Relaxed point defects in Ba2CdAs2 (Pmmn)

Each is one defect in a periodic cell, named by the atoms that it adds and removes. Nearby atoms may have rearranged, and its site needn't be the most stable one. Unless it was free, the lattice is the bulk crystal's, which may come from another functional.

One Cd vacancy (As24Ba24Cd11), relaxed in r2SCAN:
59
Lattice="0 8.4786 -8.395 0 16.9573 0 13.8602 16.9573 -16.7901" pbc="T T T"
Ba 12.843 25.485 -22.969
Ba 12.843 29.626 -22.969
Ba 12.712 33.798 -22.795
Ba 12.712 38.271 -22.795
As 12.724 23.31 -20.134
As 12.724 31.801 -20.134
Ba 10.421 25.544 -19.195
Ba 10.421 29.567 -19.195
Ba 10.405 21.094 -19.135
Ba 10.405 34.017 -19.135
As 8.085 19.077 -17.475
Cd 8.085 23.367 -17.517
Cd 12.689 23.359 -17.509
As 8.085 27.556 -17.479
Cd 8.085 31.744 -17.517
Cd 12.689 31.752 -17.509
As 12.616 19.077 -17.432
As 12.705 27.556 -17.437
Cd 10.362 19.077 -16.114
As 10.39 23.351 -16.125
Cd 10.398 27.556 -16.088
As 10.39 31.76 -16.125
Ba 8.085 16.857 -14.467
Ba 8.085 21.297 -14.467
Ba 8.085 25.347 -14.443
Ba 8.085 29.764 -14.443
As 5.782 19.077 -13.483
As 10.389 19.077 -13.483
As 5.782 27.556 -13.458
As 10.388 27.556 -13.458
As 3.447 14.832 -11.739
As 8.085 14.85 -11.749
As 3.447 23.322 -11.739
As 8.085 23.304 -11.749
Ba 5.749 17.065 -10.8
Ba 5.749 21.089 -10.8
Ba 5.765 12.615 -10.74
Ba 5.765 25.539 -10.74
Cd 3.481 14.881 -9.114
Cd 3.481 23.273 -9.114
As 3.554 10.598 -9.037
As 3.465 19.077 -9.041
Cd 5.808 10.598 -7.719
As 1.155 14.909 -7.743
As 5.781 14.872 -7.73
Cd 5.772 19.077 -7.693
As 1.155 23.245 -7.743
As 5.781 23.282 -7.73
Cd 1.155 19.077 -7.642
Ba 3.327 8.528 -6.179
Ba 3.327 12.669 -6.179
Ba 3.459 16.84 -6.005
Ba 3.459 21.313 -6.005
As 1.155 19.077 -5.003
As 1.155 10.598 -4.913
Ba 1.155 8.587 -2.346
Ba 1.155 12.61 -2.346
Ba 1.155 4.078 -2.171
Ba 1.155 17.119 -2.171
